Relaxed structures: Sr3GeO

In Sr3GeO, one Ge atom in 8 was replaced by Si, As or Bi. All runs used one cell of 40 atoms, in which the atoms and the lattice relaxed.

Sr3GeO (Imma), relaxed in PBEsol:
{"group": "Imma", "cell": {"a": 7.057, "b": 10.001, "c": 7.091}, "sites": [["Ge", "4e", 0, 0.25, 0.5063], ["O", "4a", 0, 0, 0], ["Sr", "4e", 0, 0.25, 0.0648], ["Sr", "8g", 0.25, 0.0337, 0.75]]}

Si substituting for Ge in Sr3GeO (Imma), 1 in 8, relaxed in r2SCAN:
{"group": "Fmm2", "cell": {"a": 14.235, "b": 20.193, "c": 14.312}, "sites": [["Ge", "4a", 0, 0, 0.6278], ["Ge", "8b", 0.25, 0.25, 0.3778], ["Ge", "8c", 0, 0.25, 0.1222], ["Ge", "8d", 0.25, 0, 0.3722], ["O", "8c", 0, 0.125, 0.375], ["O", "8c", 0, 0.125, 0.875], ["O", "16e", 0.2499, 0.125, 0.125], ["Si", "4a", 0, 0, 0.1277], ["Sr", "4a", 0, 0, 0.4069], ["Sr", "4a", 0, 0, 0.9069], ["Sr", "8b", 0.25, 0.25, 0.157], ["Sr", "8c", 0, 0.25, 0.343], ["Sr", "8d", 0.2497, 0, 0.093], ["Sr", "16e", 0.1249, 0.1416, 0.0001], ["Sr", "16e", 0.1249, 0.1083, 0.2499], ["Sr", "16e", 0.125, 0.1083, 0.75], ["Sr", "16e", 0.125, 0.1416, 0.5]]}

Si substituting for Ge in Sr3GeO (Imma), 1 in 8, relaxed in PBEsol:
{"group": "Fmm2", "cell": {"a": 14.107, "b": 19.996, "c": 14.181}, "sites": [["Ge", "4a", 0, 0, 0.628], ["Ge", "8b", 0.25, 0.25, 0.3781], ["Ge", "8c", 0, 0.25, 0.122], ["Ge", "8d", 0.2499, 0, 0.372], ["O", "8c", 0, 0.125, 0.3749], ["O", "8c", 0, 0.125, 0.875], ["O", "16e", 0.2499, 0.125, 0.125], ["Si", "4a", 0, 0, 0.128], ["Sr", "4a", 0, 0, 0.4073], ["Sr", "4a", 0, 0, 0.9076], ["Sr", "8b", 0.25, 0.25, 0.1574], ["Sr", "8c", 0, 0.25, 0.3426], ["Sr", "8d", 0.2496, 0, 0.0926], ["Sr", "16e", 0.1248, 0.108, 0.2498], ["Sr", "16e", 0.1249, 0.1417, 0.0001], ["Sr", "16e", 0.125, 0.1082, 0.75], ["Sr", "16e", 0.1251, 0.1417, 0.4999]]}

Si substituting for Ge in Sr3GeO (Imma), 1 in 8, relaxed in r2SCAN+D3(BJ):
{"group": "Fmm2", "cell": {"a": 14.155, "b": 20.07, "c": 14.241}, "sites": [["Ge", "4a", 0, 0, 0.6276], ["Ge", "8b", 0.25, 0.25, 0.3776], ["Ge", "8c", 0, 0.25, 0.1224], ["Ge", "8d", 0.2499, 0, 0.3724], ["O", "8c", 0, 0.125, 0.375], ["O", "8c", 0, 0.125, 0.875], ["O", "16e", 0.2499, 0.125, 0.125], ["Si", "4a", 0, 0, 0.1275], ["Sr", "4a", 0, 0, 0.4066], ["Sr", "4a", 0, 0, 0.9066], ["Sr", "8b", 0.25, 0.25, 0.1567], ["Sr", "8c", 0, 0.25, 0.3433], ["Sr", "8d", 0.2497, 0, 0.0933], ["Sr", "16e", 0.1249, 0.1413, 0.0001], ["Sr", "16e", 0.1249, 0.1085, 0.2499], ["Sr", "16e", 0.125, 0.1086, 0.75], ["Sr", "16e", 0.125, 0.1414, 0.5]]}

As substituting for Ge in Sr3GeO (Imma), 1 in 8, spin-polarized, relaxed in r2SCAN:
{"group": "Fmm2", "cell": {"a": 14.237, "b": 20.121, "c": 14.312}, "sites": [["As", "4a", 0, 0, 0.1285], ["Ge", "4a", 0, 0, 0.628], ["Ge", "8b", 0.25, 0.25, 0.377], ["Ge", "8c", 0, 0.2486, 0.122], ["Ge", "8d", 0.2498, 0, 0.3729], ["O", "8c", 0, 0.1245, 0.8757], ["O", "8c", 0, 0.1245, 0.3743], ["O", "16e", 0.2494, 0.1246, 0.1249], ["Sr", "4a", 0, 0, 0.4077], ["Sr", "4a", 0, 0, 0.9052], ["Sr", "8b", 0.25, 0.25, 0.1561], ["Sr", "8c", 0, 0.25, 0.3435], ["Sr", "8d", 0.2482, 0, 0.5943], ["Sr", "16e", 0.1247, 0.1416, 0.5003], ["Sr", "16e", 0.1249, 0.1089, 0.75], ["Sr", "16e", 0.1259, 0.1096, 0.2508], ["Sr", "16e", 0.1263, 0.1418, 0.9987]]}

As substituting for Ge in Sr3GeO (Imma), 1 in 8, spin-polarized, relaxed in PBEsol:
{"group": "Fmm2", "cell": {"a": 14.111, "b": 19.923, "c": 14.182}, "sites": [["As", "4a", 0, 0, 0.1284], ["Ge", "4a", 0, 0, 0.6282], ["Ge", "8b", 0.25, 0.25, 0.3772], ["Ge", "8c", 0, 0.2486, 0.1218], ["Ge", "8d", 0.2498, 0, 0.3727], ["O", "8c", 0, 0.1245, 0.8757], ["O", "8c", 0, 0.1245, 0.3743], ["O", "16e", 0.2493, 0.1246, 0.125], ["Sr", "4a", 0, 0, 0.4082], ["Sr", "4a", 0, 0, 0.9054], ["Sr", "8b", 0.25, 0.25, 0.1565], ["Sr", "8c", 0, 0.25, 0.3431], ["Sr", "8d", 0.248, 0, 0.5939], ["Sr", "16e", 0.1247, 0.1418, 0.5002], ["Sr", "16e", 0.125, 0.1088, 0.7501], ["Sr", "16e", 0.1258, 0.1093, 0.2508], ["Sr", "16e", 0.1262, 0.142, 0.9988]]}

As substituting for Ge in Sr3GeO (Imma), 1 in 8, spin-polarized, relaxed in r2SCAN+D3(BJ):
{"group": "Fmm2", "cell": {"a": 14.154, "b": 20.002, "c": 14.238}, "sites": [["As", "4a", 0, 0, 0.1282], ["Ge", "4a", 0, 0, 0.6277], ["Ge", "8b", 0.25, 0.25, 0.3768], ["Ge", "8c", 0, 0.2486, 0.1222], ["Ge", "8d", 0.2499, 0, 0.373], ["O", "8c", 0, 0.1245, 0.8757], ["O", "8c", 0, 0.1245, 0.3744], ["O", "16e", 0.2494, 0.1246, 0.1249], ["Sr", "4a", 0, 0, 0.4073], ["Sr", "4a", 0, 0, 0.9048], ["Sr", "8b", 0.25, 0.25, 0.1557], ["Sr", "8c", 0, 0.25, 0.3438], ["Sr", "8d", 0.2482, 0, 0.5947], ["Sr", "16e", 0.1247, 0.1414, 0.5003], ["Sr", "16e", 0.1249, 0.1091, 0.75], ["Sr", "16e", 0.1259, 0.1098, 0.2509], ["Sr", "16e", 0.1263, 0.1415, 0.9987]]}

Bi substituting for Ge in Sr3GeO (Imma), 1 in 8, relaxed in r2SCAN:
{"group": "Fmm2", "cell": {"a": 14.291, "b": 20.192, "c": 14.361}, "sites": [["Bi", "4a", 0, 0, 0.1252], ["Ge", "4a", 0, 0, 0.6283], ["Ge", "8b", 0.25, 0.25, 0.376], ["Ge", "8c", 0, 0.2486, 0.123], ["Ge", "8d", 0.2493, 0, 0.8728], ["O", "8c", 0, 0.125, 0.8742], ["O", "8c", 0, 0.1253, 0.3755], ["O", "16e", 0.2498, 0.1251, 0.6251], ["Sr", "4a", 0, 0, 0.4057], ["Sr", "4a", 0, 0, 0.892], ["Sr", "8b", 0.25, 0.25, 0.1531], ["Sr", "8c", 0, 0.2494, 0.8455], ["Sr", "8d", 0.2444, 0, 0.5963], ["Sr", "16e", 0.124, 0.1417, 0.5013], ["Sr", "16e", 0.1247, 0.111, 0.7491], ["Sr", "16e", 0.1264, 0.1401, 0.9986], ["Sr", "16e", 0.1293, 0.1135, 0.255]]}

Bi substituting for Ge in Sr3GeO (Imma), 1 in 8, relaxed in PBEsol:
{"group": "Fmm2", "cell": {"a": 14.163, "b": 19.992, "c": 14.231}, "sites": [["Bi", "4a", 0, 0, 0.1252], ["Ge", "4a", 0, 0, 0.6284], ["Ge", "8b", 0.25, 0.25, 0.3762], ["Ge", "8c", 0, 0.2485, 0.1227], ["Ge", "8d", 0.2491, 0, 0.8726], ["O", "8c", 0, 0.1251, 0.8741], ["O", "8c", 0, 0.1253, 0.3756], ["O", "16e", 0.2499, 0.1251, 0.6251], ["Sr", "4a", 0, 0, 0.4061], ["Sr", "4a", 0, 0, 0.8925], ["Sr", "8b", 0.25, 0.25, 0.1537], ["Sr", "8c", 0, 0.2494, 0.8449], ["Sr", "8d", 0.2446, 0, 0.5959], ["Sr", "16e", 0.124, 0.1419, 0.5013], ["Sr", "16e", 0.1247, 0.1107, 0.7491], ["Sr", "16e", 0.1263, 0.1402, 0.9986], ["Sr", "16e", 0.1293, 0.1131, 0.255]]}

Bi substituting for Ge in Sr3GeO (Imma), 1 in 8, relaxed in r2SCAN+D3(BJ):
{"group": "Fmm2", "cell": {"a": 14.209, "b": 20.073, "c": 14.284}, "sites": [["Bi", "4a", 0, 0, 0.1251], ["Ge", "4a", 0, 0, 0.6281], ["Ge", "8b", 0.25, 0.25, 0.3757], ["Ge", "8c", 0, 0.2487, 0.1233], ["Ge", "8d", 0.2493, 0, 0.8729], ["O", "8c", 0, 0.125, 0.8743], ["O", "8c", 0, 0.1253, 0.3755], ["O", "16e", 0.2499, 0.1251, 0.625], ["Sr", "4a", 0, 0, 0.4053], ["Sr", "4a", 0, 0, 0.8916], ["Sr", "8b", 0.25, 0.25, 0.1524], ["Sr", "8c", 0, 0.2494, 0.8462], ["Sr", "8d", 0.2444, 0, 0.5967], ["Sr", "16e", 0.124, 0.1414, 0.5013], ["Sr", "16e", 0.1247, 0.1114, 0.7491], ["Sr", "16e", 0.1264, 0.14, 0.9986], ["Sr", "16e", 0.1294, 0.1139, 0.255]]}
